WNi (Cmcm)

This crystal was built from MoNi (P21/m; itself a constructed crystal) by replacing Mo by W.

Our DFT code relaxed the cell in PBEsol, with our DFT code's soft PAW datasets, plane waves to 420 eV, Gaussian smearing of 0.1 eV. A copy was also relaxed with the hybrid HSE06 (our DFT code).

Computing times, on virtual CPUs of a shared AMD EPYC server
Method | k-points | One run
PBEsol (our DFT code) | 15×9×8 | 38 s on 1 CPU
mBEEF (VASP) | 15×9×8 | not given
r2SCAN (our DFT code) | 15×9×8 | 36 s on 1 CPU
HSE06 (our DFT code) | 12×7×7 | 39 s on 4 CPUs
PBEsol+DMFT (w2dynamics) | 14×8×14 | not given
One run is the wall time to compute the 4-atom cell from scratch, at fixed geometry with those k-points, plus any analysis of its bands, orbitals and charges, which differs between methods. DMFT's k-points and times are for primitive cells, which can have fewer atoms, and one run covers its bands and all the iterations of its loop.

The properties listed below are for a state with no moment on Ni. The plasma energy is the unscreened one, from the bands' slopes on the Fermi surface, which was sampled on a fine grid of its own, and not on the k-mesh. It is not the plasmon's energy, which is shifted by transitions between bands. Among metals that have been measured, Drude fits to optical data mostly come within 10% of such values for simple and noble metals. They are up to about 40% lower for transition metals and their compounds, and lower still for strongly correlated ones. The mean over directions is a root mean square. Spin-orbit coupling can matter with W: in tests on metals with 5d elements, it lowered the plasma energy by 5% typically and 17% at most. The resistivity is only the part that phonons cause in a perfect, ordered crystal, by the Boltzmann equation with harmonic phonons and no thermal expansion. In tests, half of 74 compounds measured 1.1 to 2 times r2SCAN's value, or 1.2 to 2.1 times PBEsol's, in part from their defects. A quarter measured more, carbides often several times as much, and a few about a third less than was computed. Spin-orbit coupling is left out, and can matter with W: in tests with Ta, W, Re, Ir and Pt, leaving it out put the resistivity 4 to 36% low. The mean over directions is the inverse of the mean conductivity, and is near a polycrystal's value. HSE06 tends to make a metal's bands too wide and its moments too large, so a GGA is often nearer to measurement.

Orthorhombic, Cmcm (No. 63), with a = 2.587 Å, b = 9.831 Å, c = 4.059 Å
Ni 4c (0, 0.565, 1/4)
W 4c (0, 0.166, 3/4)

Property | Method and value
Formation energy (eV/atom) | PBEsol gives −0.010, HSE06 gives 0.173
Volume per atom (Å³) | PBEsol gives 12.91, HSE06 gives 12.94
Resistivity from phonons at 300 K (mean over directions), in μΩ cm | PBEsol gives 14.7
Drude plasma energy (mean over directions), in eV | PBEsol gives 5.61

It has no band gap in PBEsol, and the states at the Fermi level are mainly W d and Ni d. It has none in HSE06 either. The force field EAM disagrees on the volume per atom, giving 13.97 Å³. Dynamical mean-field theory (PBEsol+DMFT in w2dynamics; U = 8.5 eV and J = 0.93 eV on Ni d) describes the paramagnet at 600 K. Such results depend on U and J. The paramagnet is a Fermi liquid. It has a mass enhancement of 1.2 and no large unscreened d moment.

At 0 K, PBEsol finds almost no stiffness against one strain, though HSE06 finds no imaginary vibration at the zone centre.